Relaxed crystal structures

LiMnO(AsO4) (P-1), relaxed in r2SCAN+U:
{"group": "P-1", "cell": {"a": 5.147, "b": 5.362, "c": 6.858, "alpha": 105.14, "beta": 102.81, "gamma": 106.78}, "sites": [["Li", "2i", 0.3355, 0.7257, 0.2914], ["Mn", "1a", 0, 0, 0], ["Mn", "1b", 0, 0, 0.5], ["As", "2i", 0.3095, 0.6741, 0.7584], ["O", "2i", 0.0321, 0.6513, 0.8553], ["O", "2i", 0.0962, 0.9436, 0.2541], ["O", "2i", 0.2945, 0.8592, 0.5907], ["O", "2i", 0.3008, 0.3616, 0.6144], ["O", "2i", 0.3866, 0.2021, 0.0329]]}

Mn2Nb2O9 (C2/m), relaxed in r2SCAN+U:
{"group": "C2/m", "cell": {"a": 4.876, "b": 8.438, "c": 7.02, "beta": 104.46}, "sites": [["Mn", "4g", 0, 0.3343, 0], ["Nb", "4i", 0.1314, 0, 0.334], ["O", "4i", 0.7079, 0, 0.1484], ["O", "8j", 0.2273, 0.174, 0.1517], ["O", "4h", 0, 0.147, 0.5], ["O", "2d", 0.5, 0, 0.5]]}

TeO2 (P41212), relaxed in r2SCAN+U:
{"group": "P4_12_12", "cell": {"a": 4.845, "c": 7.7}, "sites": [["Te", "4a", 0.0299, 0.0299, 0], ["O", "8b", 0.1392, 0.2618, 0.1841]]}

Mn2Nb2O9 (P1), relaxed in r2SCAN+U:
{"group": "P1", "cell": {"a": 4.902, "b": 4.882, "c": 7.082, "alpha": 85.35, "beta": 104.83, "gamma": 118.63}, "sites": [["Mn", "1a", 0.667, 0.333, 0], ["Mn", "1a", 0.3279, 0.6642, 0.0004], ["Nb", "1a", 0.1406, 0.0242, 0.3256], ["Nb", "1a", 0.5972, 0.7235, 0.6411], ["O", "1a", 0.3955, 0.0141, 0.1471], ["O", "1a", 0.0563, 0.3444, 0.1446], ["O", "1a", 0.7094, 0.6631, 0.1511], ["O", "1a", 0.8676, 0.0001, 0.4994], ["O", "1a", 0.22, 0.7213, 0.4782], ["O", "1a", 0.4831, 0.3568, 0.4895], ["O", "1a", 0.5688, 0.9743, 0.8475], ["O", "1a", 0.9237, 0.6217, 0.8477], ["O", "1a", 0.3308, 0.3855, 0.8391]]}

Mn2Ta2O9 (P1), relaxed in r2SCAN:
{"group": "P1", "cell": {"a": 4.887, "b": 4.87, "c": 7.062, "alpha": 85.36, "beta": 104.57, "gamma": 118.56}, "sites": [["Mn", "1a", 0.667, 0.333, 0], ["Mn", "1a", 0.3281, 0.6683, 0.0003], ["Ta", "1a", 0.1296, 0.0219, 0.3261], ["Ta", "1a", 0.5906, 0.7137, 0.64], ["O", "1a", 0.3938, 0.0153, 0.146], ["O", "1a", 0.0557, 0.3451, 0.1443], ["O", "1a", 0.7107, 0.666, 0.1509], ["O", "1a", 0.8693, 0.0047, 0.4996], ["O", "1a", 0.2202, 0.7224, 0.4785], ["O", "1a", 0.4871, 0.3581, 0.4876], ["O", "1a", 0.5696, 0.9767, 0.8476], ["O", "1a", 0.9251, 0.6233, 0.8474], ["O", "1a", 0.3334, 0.3897, 0.8382]]}
